Relaxed point defects in BaMg2O3 (Immm)

Each is one defect in a periodic cell, named by the atoms that it adds and removes. Nearby atoms may have rearranged, and its site needn't be the most stable one. Unless it was free, the lattice is the bulk crystal's, which may come from another functional.

One interstitial N atom (Ba9Mg18NO27, charge -3), loosely relaxed in r2SCAN:
55
Lattice="5.3898 6.262 5.2897 -5.3898 6.262 5.2897 5.3898 -6.262 5.2897" pbc="T T T"
Mg -1.798 2.092 1.913
Mg 1.701 2.092 1.997
O 1.771 0.007 2.293
O -0.081 2.091 2.975
O 3.595 -0.112 5.123
O 3.592 4.295 5.122
O 3.592 -4.172 5.18
Ba 1.792 -2.077 5.184
Ba -1.793 2.09 5.245
Ba 1.816 2.09 5.217
O -3.58 4.188 5.237
O -0.012 4.191 5.237
Ba -1.8 6.293 5.324
N 3.593 2.091 6.964
Mg 0.032 0.024 7.247
Mg 7.152 0.024 7.247
Mg 3.592 0.054 7.192
Mg 3.592 4.128 7.189
Mg 0.033 4.158 7.249
Mg 7.151 4.159 7.248
Mg 0.094 8.354 7.285
O 3.591 -2.082 7.486
O 0.022 2.092 7.533
O 7.164 2.092 7.53
O 3.592 6.264 7.484
O 7.161 -2.086 7.583
O 0.024 6.269 7.582
O -1.798 4.163 8.123
O -1.797 8.351 8.105
O 1.792 -0.041 8.229
O 5.393 -0.041 8.226
O 1.793 4.222 8.229
O 5.392 4.222 8.227
O 1.875 8.353 8.266
Mg 1.83 -2.078 8.503
Mg 5.353 -2.078 8.502
Mg -1.797 2.09 8.468
Mg 1.968 2.09 8.511
Mg 5.22 2.092 8.508
Mg -1.798 6.258 8.464
Mg 1.831 6.258 8.502
Mg 5.353 6.258 8.503
O 3.596 2.09 9.514
Ba 7.187 -0.003 10.471
Ba 0 4.184 10.474
O 1.808 6.258 10.525
O 5.377 6.255 10.526
Ba -0.026 8.357 10.507
Ba 3.593 4.151 10.613
O 1.335 2.091 10.672
O 5.85 2.093 10.671
O 5.413 4.175 12.873
O 3.592 6.279 13.412
Mg 3.592 4.184 13.753
Ba 5.389 6.261 15.761

One interstitial N atom (Ba9Mg18NO27, charge -1), loosely relaxed in r2SCAN:
55
Lattice="5.3898 6.262 5.2897 -5.3898 6.262 5.2897 5.3898 -6.262 5.2897" pbc="T T T"
Mg 1.809 -2.093 2.024
Mg 1.837 2.038 2.006
Mg -1.76 2.093 1.997
O 1.776 -0.042 2.393
O 0.016 2.063 3.014
Ba 5.205 -1.852 5.288
O 3.519 0.062 5.281
Ba 1.809 2.049 5.275
Ba -1.78 2.08 5.272
O 0.121 4.089 5.275
O -3.564 4.174 5.281
O 3.641 4.172 5.276
Ba -1.57 6.086 5.277
Mg 3.582 0.013 7.313
Mg 7.223 -0.013 7.298
Mg 0.064 4.124 7.315
Mg 3.625 4.149 7.284
Mg 0.012 8.325 7.297
O 0.014 2.063 7.545
O 3.631 2.068 7.506
O 3.622 -2.09 7.61
O 7.245 -2.112 7.595
O 7.215 2.078 7.572
O 0.025 6.233 7.623
O 3.611 6.254 7.562
O 1.776 -0.041 8.161
O 5.422 -0.028 8.226
O -1.762 4.174 8.238
O 1.85 4.15 8.25
O 5.39 4.139 8.272
O -1.76 8.33 8.337
O 1.825 8.34 8.268
Mg 1.808 -2.094 8.538
Mg 5.454 -2.139 8.523
Mg 5.403 2.062 8.546
Mg -1.814 6.276 8.538
Mg 1.831 6.252 8.54
Mg 1.836 2.038 8.55
Mg -1.765 2.094 8.562
Mg 5.373 6.239 8.562
Ba 0.098 0.032 10.577
Ba 7.289 0.002 10.57
N 2.365 1.685 10.568
O 5.508 2.051 10.567
O 8.898 2.111 10.569
O 1.107 2.432 10.562
Ba 3.509 4.101 10.572
Ba 7.116 4.172 10.566
O 5.332 6.232 10.565
O 1.815 6.264 10.564
Ba 0.018 8.382 10.563
Mg 5.372 6.238 12.568
O 5.395 4.141 12.862
O 3.612 6.257 13.571
Mg 3.63 4.151 13.846

One interstitial N atom (Ba9Mg18NO27, charge +1, atomic moments summing to 1.5 μB), loosely relaxed in r2SCAN:
55
Lattice="5.3898 6.262 5.2897 -5.3898 6.262 5.2897 5.3898 -6.262 5.2897" pbc="T T T"
Mg -1.752 2.072 2
O 1.813 0.018 2.224
Mg 1.81 2.072 2.18
O 0.015 2.072 3.035
Mg 0.037 -0.008 3.235
O 3.626 -4.19 5.277
Ba 5.32 -1.876 5.275
O 0.072 -0.01 5.278
O 3.554 -0.002 5.278
Ba -1.764 2.072 5.278
Ba 1.814 2.072 5.277
O 3.554 4.147 5.278
O 0.072 4.154 5.278
Ba -1.674 6.036 5.279
Ba 5.32 6.02 5.276
Mg 0.038 -0.009 7.321
Mg 3.59 -0.007 7.32
Mg 7.208 0.012 7.309
Mg 7.208 4.133 7.308
Mg 0.038 4.151 7.32
Mg 3.589 4.15 7.32
Mg -0.005 8.334 7.291
O 7.203 -2.136 7.514
O 0.017 2.071 7.525
O 3.614 2.072 7.523
O 3.613 -2.087 7.595
O 7.206 2.072 7.618
O 0.018 6.233 7.601
O 3.612 6.231 7.595
O 5.409 -0.029 8.245
O -1.777 4.175 8.249
O 5.408 4.173 8.245
O 1.817 8.334 8.225
O 1.814 0.018 8.332
O 1.814 4.126 8.331
O -1.778 8.334 8.318
Mg 1.815 2.072 8.374
Mg 5.427 -2.11 8.525
Mg -1.802 6.256 8.526
Mg 1.818 6.275 8.536
Mg -1.753 2.072 8.555
Mg 5.385 2.072 8.552
Ba 7.212 0.044 10.567
O 1.117 2.072 10.586
N 2.393 2.071 10.558
O 5.388 2.072 10.566
Ba 7.212 4.1 10.567
Ba 3.714 4.369 10.568
O 1.818 6.287 10.567
Ba 0.004 8.336 10.566
O 1.82 10.382 10.566
O 5.408 4.172 12.891
O 3.613 6.232 13.539
Mg 3.589 4.15 13.815
Mg 7.208 4.132 13.825

One interstitial N atom (Ba9Mg18NO27, charge -2, atomic moments summing to 0.8 μB), loosely relaxed in r2SCAN:
55
Lattice="5.3898 6.262 5.2897 -5.3898 6.262 5.2897 5.3898 -6.262 5.2897" pbc="T T T"
Mg -1.797 2.091 1.94
Mg 1.704 2.091 1.992
O 1.773 0.015 2.284
O -0.066 2.091 2.988
O 3.593 -0.056 5.146
O 3.593 4.238 5.147
O 3.591 -4.171 5.207
Ba 1.806 -2.066 5.209
Ba -1.792 2.091 5.25
Ba 1.793 2.092 5.193
O -3.575 4.187 5.237
O -0.021 4.193 5.237
N 3.593 2.091 7.029
Mg 0.011 0.003 7.249
Mg 3.593 0.039 7.224
Mg 7.174 0.003 7.249
Mg 3.592 4.143 7.224
Mg 0.011 4.178 7.248
Mg 7.174 4.179 7.249
Mg 0.091 8.353 7.28
O 3.592 -2.075 7.5
O 0.001 2.091 7.524
O 7.184 2.091 7.521
O 3.592 6.257 7.5
O 7.163 -2.095 7.574
O 0.022 6.278 7.573
O -1.797 8.353 8.106
O 1.776 -0.029 8.219
O 5.409 -0.029 8.22
O -1.797 4.173 8.165
O 1.775 4.211 8.219
O 5.409 4.211 8.219
O 1.861 8.353 8.278
Mg 1.826 -2.067 8.507
Mg 5.359 -2.067 8.508
Mg -1.798 2.091 8.488
Mg 1.831 2.091 8.526
Mg 5.355 2.091 8.524
Mg 1.826 6.249 8.508
Mg 5.359 6.249 8.508
Mg -1.798 6.266 8.466
O 3.593 2.091 9.234
Ba 7.197 -0.015 10.498
Ba -0.009 4.194 10.498
O 1.814 6.258 10.527
O 5.371 6.252 10.527
Ba -0.003 8.353 10.483
Ba 3.59 0.084 10.577
O 1.417 2.091 10.642
O 5.769 2.091 10.641
Ba 3.59 4.099 10.576
O 5.411 4.166 12.863
O 3.592 6.271 13.454
Mg 3.592 4.178 13.756
Ba 5.38 6.25 15.787

One interstitial N atom (Ba9Mg18NO27, atomic moments summing to 0.8 μB), loosely relaxed in r2SCAN:
55
Lattice="5.3898 6.262 5.2897 -5.3898 6.262 5.2897 5.3898 -6.262 5.2897" pbc="T T T"
Mg -1.743 2.072 1.997
Mg 1.828 2.073 2.04
O 1.816 -0.014 2.243
O 0.029 2.072 3.037
Mg 0.043 -0.003 3.24
Ba 5.339 -1.913 5.278
O 0.073 -0.006 5.277
O 3.549 -0.012 5.28
Ba -1.762 2.076 5.279
Ba 1.818 2.074 5.276
O 0.072 4.152 5.278
O 3.547 4.159 5.278
Ba -1.699 6.063 5.276
Ba 5.342 6.051 5.277
Mg 0.042 -0.005 7.314
Mg 3.586 -0.005 7.313
Mg 7.209 0.014 7.31
Mg 0.043 4.147 7.314
Mg 3.586 4.147 7.311
Mg 7.209 4.132 7.309
Mg -0.013 8.333 7.296
O 7.205 -2.102 7.534
O 0.031 2.07 7.52
O 3.607 2.072 7.494
O 3.621 -2.097 7.593
O 7.208 2.073 7.614
O 0.01 6.242 7.601
O 3.62 6.241 7.593
O 5.402 -0.019 8.245
O 5.401 4.164 8.245
O 1.82 8.333 8.231
O 1.814 -0.015 8.311
O -1.77 4.166 8.251
O 1.815 4.157 8.311
O -1.782 8.333 8.349
Mg 5.432 -2.114 8.531
Mg 1.829 2.071 8.518
Mg 5.375 2.073 8.548
Mg -1.804 6.258 8.536
Mg 1.818 6.274 8.534
Mg -1.744 2.072 8.557
Ba 7.202 0.043 10.568
O 1.059 2.071 10.57
N 2.443 2.072 10.569
O 5.416 2.072 10.567
O 8.97 2.069 10.567
Ba 7.207 4.1 10.568
Ba 3.691 4.341 10.568
O 1.815 6.293 10.567
Ba -0.006 8.34 10.566
O 1.817 10.376 10.566
O 5.4 4.162 12.889
O 3.62 6.241 13.543
Mg 3.586 4.147 13.824
Mg 7.208 4.131 13.823
